Relaxed structures: Pnma SrNbO3(010) on Fm-3m Al(100)

1 cell of SrNbO3(010) on 4 of Al(100), with [001] along [011]; the film is strained by −0.9% and −1.0% in the plane and +0.7% along its normal. The learned potential PET-MAD placed the film on the substrate, for up to three pairs of terminations. DFT then relaxed up to 6 Å on each side of the interface, with the rest of the substrate held and the rest of the film rigid, and the same atoms of each slab alone.

The interface (24 Al, 6 Nb, 18 O and 6 Sr atoms), relaxed in r2SCAN+rVV10:
54
Lattice="5.6254 0 0 0 5.6254 0 0 0 35.84" pbc="T T F"
Al 1.404 1.403 6.708
Al 4.217 1.403 6.708
Al 1.404 4.216 6.708
Al 4.217 4.216 6.708
Al 2.81 2.811 8.738
Al 5.623 2.811 8.738
Al 2.81 5.624 8.738
Al 5.623 5.624 8.738
Al 1.406 1.406 10.752
Al 4.219 1.406 10.752
Al 1.406 4.219 10.752
Al 4.219 4.219 10.752
Al 0 0.002 12.787
Al 2.813 0.002 12.8
Al 0 2.815 12.787
Al 2.813 2.814 12.8
Al 4.208 1.41 14.804
Al 1.419 4.223 14.804
Al 1.331 1.41 14.905
Al 4.296 4.223 14.905
Al 2.814 0.006 16.79
Al 2.813 2.818 16.791
Al 0.002 0.006 17.082
Al 0 2.818 17.082
O 0 0.007 19.013
Nb 4.087 1.413 18.991
O 0.001 2.82 19.016
Nb 1.541 4.224 18.991
O 2.807 0.01 19.688
O 2.82 2.823 19.693
Sr 1.346 1.425 21.052
Sr 4.282 4.24 21.051
O 4.501 1.394 21.208
O 1.127 4.216 21.208
O 2.954 2.956 23.041
O 2.675 0.143 23.051
Nb 4.219 1.406 23.132
Nb 1.409 4.217 23.133
O 0.136 2.682 23.363
O 5.492 5.496 23.372
Sr 1.394 1.319 25.139
Sr 4.226 4.136 25.136
O 4.032 1.45 25.189
O 1.599 4.241 25.189
O 5.422 5.435 27.037
O 0.209 2.619 27.055
Nb 4.214 1.427 27.22
Nb 1.415 4.238 27.222
O 2.606 0.223 27.348
O 3.024 3.036 27.359
Sr 1.336 1.545 29.113
Sr 4.296 4.371 29.112
O 4.461 1.326 29.226
O 1.162 4.163 29.227

The strained slab of Pnma SrNbO3(010) alone (6 Nb, 18 O and 6 Sr atoms), relaxed in r2SCAN+rVV10:
30
Lattice="5.6254 0 0 0 5.6254 0 0 0 24" pbc="T T F"
O 0.005 0.029 6.916
O 0.001 2.842 6.923
O 2.814 0.029 7.043
Nb 4.236 1.436 7.023
O 2.817 2.841 7.048
Nb 1.395 4.25 7.023
Sr 1.413 1.446 8.821
Sr 4.219 4.259 8.819
O 4.344 1.406 8.964
O 1.286 4.231 8.964
O 2.619 0.206 10.877
O 3.012 3.019 10.865
Nb 4.214 1.415 10.985
Nb 1.417 4.226 10.985
O 0.19 2.637 11.086
O 5.443 5.451 11.096
Sr 1.396 1.327 12.969
O 4.033 1.457 13.019
Sr 4.227 4.144 12.966
O 1.6 4.248 13.019
O 0.21 2.626 14.885
O 5.424 5.442 14.868
Nb 4.216 1.434 15.05
Nb 1.416 4.246 15.052
O 2.607 0.23 15.178
O 3.026 3.044 15.189
Sr 1.337 1.553 16.943
Sr 4.298 4.378 16.942
O 4.462 1.334 17.057
O 1.164 4.171 17.057

The interface (24 Al, 6 Nb, 18 O and 6 Sr atoms), relaxed in r2SCAN+rVV10:
54
Lattice="5.6254 0 0 0 5.6254 0 0 0 38.4" pbc="T T F"
Al 1.404 1.403 7.528
Al 4.217 1.403 7.528
Al 1.404 4.216 7.528
Al 4.217 4.216 7.528
Al 2.81 2.811 9.558
Al 5.623 2.811 9.558
Al 2.81 5.624 9.558
Al 5.623 5.624 9.558
Al 1.406 1.406 11.572
Al 4.219 1.406 11.572
Al 1.406 4.219 11.572
Al 4.219 4.219 11.572
Al 0 0 13.589
Al 2.813 0 13.588
Al 0 2.812 13.589
Al 2.812 2.813 13.588
Al 1.414 1.405 15.653
Al 4.216 1.405 15.665
Al 1.413 4.217 15.665
Al 4.214 4.218 15.653
Al 0.001 2.811 17.62
Al 0.003 5.624 17.619
Al 2.816 2.809 17.662
Al 2.814 5.622 17.661
Sr 1.381 1.422 20.592
Sr 4.254 4.235 20.588
O 4.527 1.245 20.927
O 1.109 4.073 20.926
O 2.627 0.11 22.683
O 3.011 2.923 22.67
Nb 4.237 1.327 22.777
Nb 1.401 4.14 22.776
O 0.177 2.557 23.072
O 5.462 5.372 23.084
Sr 1.408 1.225 24.845
Sr 4.225 4.038 24.844
O 4.021 1.345 24.852
O 1.618 4.138 24.852
O 0.209 2.506 26.783
O 5.432 5.322 26.764
Nb 4.218 1.303 26.879
Nb 1.421 4.114 26.879
O 2.609 0.106 26.972
O 3.031 2.921 26.986
O 4.325 1.29 28.899
O 1.307 4.119 28.899
Sr 1.414 1.341 29.012
Sr 4.216 4.155 29.013
O 2.811 2.728 30.819
Nb 1.395 4.144 30.85
O 2.819 5.539 30.831
Nb 4.233 1.329 30.851
O 5.618 2.74 30.922
O 0.012 5.555 30.928

The strained slab of Pnma SrNbO3(010) alone (6 Nb, 18 O and 6 Sr atoms), relaxed in r2SCAN+rVV10:
30
Lattice="5.6254 0 0 0 5.6254 0 0 0 24" pbc="T T F"
O 4.448 1.226 6.949
O 1.197 4.055 6.949
Sr 1.343 1.423 6.993
Sr 4.305 4.242 6.991
O 2.59 0.137 8.826
O 3.055 2.949 8.815
Nb 4.226 1.316 8.926
Nb 1.42 4.128 8.925
O 0.236 2.49 9.079
O 5.41 5.304 9.09
Sr 1.408 1.223 11.014
O 4.07 1.334 10.977
Sr 4.232 4.037 11.013
O 1.577 4.128 10.976
O 0.213 2.504 12.916
O 5.436 5.319 12.897
Nb 4.222 1.3 13.013
Nb 1.425 4.111 13.013
O 2.613 0.103 13.106
O 3.035 2.919 13.119
O 4.329 1.288 15.033
O 1.311 4.116 15.033
Sr 1.418 1.338 15.145
Sr 4.22 4.152 15.147
Nb 4.237 1.326 16.984
O 2.815 2.726 16.953
Nb 1.399 4.141 16.983
O 2.823 5.536 16.964
O 5.622 2.737 17.056
O 0.016 5.552 17.061
